Relaxed point defects in InAs (F-43m)

Each is one defect in a periodic cell, named by the atoms that it adds and removes. Nearby atoms may have rearranged, and its site needn't be the most stable one. Unless it was free, the lattice is the bulk crystal's, which may come from another functional.

Ni in place of one In atom (As27In26Ni, charge -1, atomic moments summing to 1.6 μB), relaxed in r2SCAN+rVV10:
54
Lattice="9.1237 0 -9.1237 0 9.1237 -9.1237 9.1237 9.1237 0" pbc="T T T"
In 12.126 12.106 -18.2
In 15.256 15.269 -18.211
As 16.872 16.887 -16.886
As 10.538 10.481 -16.831
As 13.689 13.689 -16.745
In 18.209 15.276 -15.26
In 15.257 18.228 -15.256
In 12.145 9.165 -15.225
In 9.172 12.107 -15.242
In 15.2 12.182 -15.198
In 12.174 15.191 -15.196
As 10.648 7.6 -13.694
As 7.604 10.643 -13.691
As 13.688 10.642 -13.685
As 10.627 13.688 -13.679
As 16.747 13.688 -13.688
As 13.686 16.736 -13.685
In 12.152 6.079 -12.153
In 9.126 9.12 -12.168
In 6.089 12.173 -12.157
In 12.175 12.181 -12.171
In 15.198 15.19 -12.17
In 15.226 9.162 -12.143
In 18.207 12.103 -12.119
In 9.164 15.271 -12.117
In 12.115 18.227 -12.113
As 13.691 7.598 -10.65
As 10.642 4.522 -10.639
As 7.604 7.588 -10.644
As 4.555 10.642 -10.643
As 10.644 10.652 -10.647
As 7.604 13.709 -10.648
As 13.682 13.686 -10.62
As 16.836 10.468 -10.535
As 10.488 16.885 -10.495
In 15.252 12.1 -9.161
In 12.112 15.276 -9.155
Ni 9.131 0.072 -9.118
In 9.125 6.055 -9.121
In 6.08 9.12 -9.121
In 12.167 9.12 -9.128
In 9.121 12.184 -9.123
As 7.608 4.52 -7.603
As 4.555 7.602 -7.596
As 10.645 7.589 -7.604
As 7.6 10.648 -7.6
As 13.687 10.641 -7.603
As 10.642 13.707 -7.603
In 3.036 3.051 -6.086
In 6.095 6.08 -6.093
In 9.122 9.119 -6.078
As 4.562 4.564 -4.561
As 7.595 7.6 -4.555
As 10.644 10.642 -4.557

Ni in place of one In atom (As27In26Ni, charge +1, atomic moments summing to 1.5 μB), loosely relaxed in r2SCAN+rVV10:
54
Lattice="9.1237 0 -9.1237 0 9.1237 -9.1237 9.1237 9.1237 0" pbc="T T T"
As 10.444 10.456 -16.923
As 16.856 16.873 -16.847
As 13.675 13.672 -16.74
In 12.109 9.169 -15.257
In 9.114 6.133 -15.231
In 9.133 12.125 -15.248
In 15.199 12.173 -15.205
As 10.647 7.608 -13.687
As 7.609 10.639 -13.67
As 13.684 10.631 -13.687
As 10.636 13.671 -13.693
As 16.732 13.672 -13.681
As 13.685 16.717 -13.686
In 6.084 6.083 -12.161
In 12.176 6.103 -12.167
In 9.129 9.121 -12.15
In 12.17 12.172 -12.166
In 9.118 3.006 -12.124
In 15.261 9.17 -12.112
As 10.648 4.553 -10.651
As 7.606 7.59 -10.639
As 13.695 7.61 -10.644
As 4.571 10.635 -10.636
As 10.646 10.645 -10.643
As 7.612 13.696 -10.636
As 13.692 13.674 -10.634
As 16.917 10.47 -10.455
As 10.519 16.873 -10.518
In 6.129 3.006 -9.125
In 12.115 3 -9.117
In 3.01 6.135 -9.13
In 9.123 6.072 -9.123
In 15.242 6.134 -9.107
In 6.093 9.121 -9.116
In 12.156 9.119 -9.128
In 9.125 12.17 -9.122
Ni 9.118 18.177 -9.129
As 7.599 4.553 -7.595
As 4.556 7.61 -7.599
As 10.641 7.589 -7.609
As 7.602 10.646 -7.603
As 13.677 10.635 -7.61
As 10.638 13.693 -7.608
In 6.107 0.029 -6.099
In 3.042 3.069 -6.085
In 6.078 6.104 -6.073
In 12.165 6.08 -6.085
In 9.12 9.12 -6.095
As 4.563 4.56 -4.561
As 7.603 7.61 -4.556
As 10.637 10.637 -4.576
In 3.019 0.029 -3.02
In 6.086 3.071 -3.031
In 9.141 6.133 -3.011

Ni in place of one In atom (As27In26Ni, charge -3), relaxed in r2SCAN+rVV10:
54
Lattice="9.1237 0 -9.1237 0 9.1237 -9.1237 9.1237 9.1237 0" pbc="T T T"
In 12.061 12.058 -18.186
In 15.259 15.273 -18.151
As 10.382 10.403 -16.993
As 16.871 16.929 -16.892
As 13.655 13.648 -16.768
In 12.057 9.22 -15.319
In 9.186 12.058 -15.313
In 18.138 15.274 -15.282
In 15.236 18.176 -15.256
In 15.166 12.169 -15.185
In 12.158 15.154 -15.209
As 10.626 7.604 -13.736
As 7.577 10.649 -13.712
As 13.673 10.583 -13.698
As 10.598 13.65 -13.714
As 16.748 13.652 -13.679
As 13.675 16.689 -13.692
In 12.147 6.121 -12.163
In 9.113 9.124 -12.2
In 12.183 12.169 -12.207
In 15.199 15.157 -12.175
In 15.292 9.224 -12.073
In 18.169 12.062 -12.08
In 9.219 15.276 -12.104
In 12.117 18.177 -12.125
As 10.646 4.533 -10.665
As 7.595 7.588 -10.656
As 10.639 10.643 -10.658
As 4.543 10.651 -10.668
As 13.713 7.605 -10.643
As 7.604 13.736 -10.641
As 13.693 13.651 -10.627
As 10.481 16.929 -10.491
As 16.959 10.416 -10.404
In 15.285 12.064 -9.197
In 12.096 15.273 -9.231
In 9.116 6.041 -9.131
In 6.056 9.124 -9.134
In 12.178 9.122 -9.128
In 9.117 12.189 -9.131
Ni 9.108 18.146 -9.135
As 7.582 4.535 -7.6
As 4.519 7.605 -7.622
As 10.636 7.587 -7.608
As 7.593 10.644 -7.606
As 13.686 10.65 -7.594
As 10.629 13.733 -7.619
In 6.087 6.122 -6.095
In 9.12 9.122 -6.063
In 12.142 12.192 -6.1
As 4.555 4.585 -4.568
As 10.653 10.649 -4.552
As 7.604 7.607 -4.527
In 6.094 3.07 -3.033

Ni in place of one In atom (As27In26Ni, charge -2, atomic moments summing to 0.8 μB), loosely relaxed in r2SCAN+rVV10:
54
Lattice="9.1237 0 -9.1237 0 9.1237 -9.1237 9.1237 9.1237 0" pbc="T T T"
In 12.084 12.107 -18.183
In 15.27 15.255 -18.186
As 10.439 10.45 -16.929
As 16.916 16.872 -16.906
As 13.673 13.68 -16.745
In 12.086 9.206 -15.28
In 9.191 12.109 -15.282
In 18.192 15.253 -15.26
In 15.29 18.218 -15.282
In 15.18 12.174 -15.187
In 12.181 15.202 -15.192
As 10.645 7.599 -13.714
As 13.682 10.607 -13.688
As 7.612 10.652 -13.703
As 10.631 13.68 -13.696
As 16.731 13.684 -13.68
As 13.682 16.768 -13.687
In 12.168 6.11 -12.158
In 9.13 9.12 -12.183
In 6.089 12.165 -12.156
In 12.186 12.175 -12.187
In 15.189 15.208 -12.179
In 15.282 9.208 -12.092
In 18.182 12.12 -12.095
In 9.189 15.254 -12.104
In 12.083 18.22 -12.084
As 10.65 4.553 -10.652
As 10.652 10.642 -10.651
As 7.601 7.602 -10.645
As 13.722 7.603 -10.641
As 4.541 10.65 -10.635
As 7.607 13.694 -10.643
As 13.691 13.685 -10.633
As 16.921 10.468 -10.454
As 10.461 16.874 -10.457
In 15.281 12.116 -9.185
In 12.106 15.256 -9.174
In 9.124 6.067 -9.123
In 6.063 9.12 -9.116
In 12.187 9.12 -9.127
In 9.127 12.17 -9.12
Ni 9.114 18.227 -9.131
As 7.597 4.552 -7.594
As 4.531 7.602 -7.599
As 10.646 7.602 -7.603
As 7.595 10.642 -7.595
As 13.708 10.65 -7.61
As 10.647 13.691 -7.596
In 3.047 3.04 -6.078
In 6.088 6.11 -6.079
In 9.121 9.12 -6.062
As 4.566 4.567 -4.558
As 7.608 7.602 -4.527
As 10.635 10.653 -4.542

Ni in place of one In atom (As27In26Ni, atomic moments summing to 0.9 μB), relaxed in r2SCAN+rVV10:
54
Lattice="9.1237 0 -9.1237 0 9.1237 -9.1237 9.1237 9.1237 0" pbc="T T T"
In 12.129 12.121 -18.192
In 15.262 15.273 -18.225
As 16.894 16.882 -16.894
As 10.531 10.463 -16.834
As 13.697 13.698 -16.736
In 9.109 6.153 -15.254
In 12.148 9.175 -15.219
In 9.182 12.124 -15.237
In 15.203 12.184 -15.195
In 12.177 15.212 -15.194
As 10.662 7.6 -13.689
As 7.624 10.641 -13.683
As 13.69 10.646 -13.68
As 10.638 13.698 -13.672
As 16.745 13.694 -13.687
As 13.691 16.752 -13.68
In 6.079 6.085 -12.165
In 9.139 9.117 -12.161
In 6.09 12.171 -12.156
In 12.177 12.184 -12.164
In 12.161 6.081 -12.15
In 15.23 9.171 -12.143
In 18.211 12.119 -12.117
In 9.15 15.272 -12.113
As 13.697 7.599 -10.654
As 10.646 4.521 -10.633
As 7.61 7.593 -10.636
As 4.56 10.639 -10.624
As 10.651 10.649 -10.644
As 7.604 13.695 -10.645
As 13.684 13.694 -10.621
As 16.848 10.452 -10.525
As 10.476 16.881 -10.479
In 15.257 12.117 -9.156
Ni 9.134 0.07 -9.116
In 9.129 6.062 -9.118
In 2.988 6.154 -9.132
In 6.085 9.118 -9.107
In 12.17 9.118 -9.131
In 9.125 12.178 -9.121
As 7.615 4.521 -7.599
As 4.556 7.601 -7.583
As 10.645 7.594 -7.602
As 7.602 10.649 -7.596
As 13.691 10.638 -7.61
As 10.649 13.69 -7.596
In 6.147 0.015 -6.132
In 3.047 3.052 -6.077
In 6.096 6.081 -6.086
In 9.116 9.118 -6.077
As 4.568 4.557 -4.554
As 7.593 7.597 -4.551
As 10.636 10.64 -4.558
In 2.987 0.014 -2.98
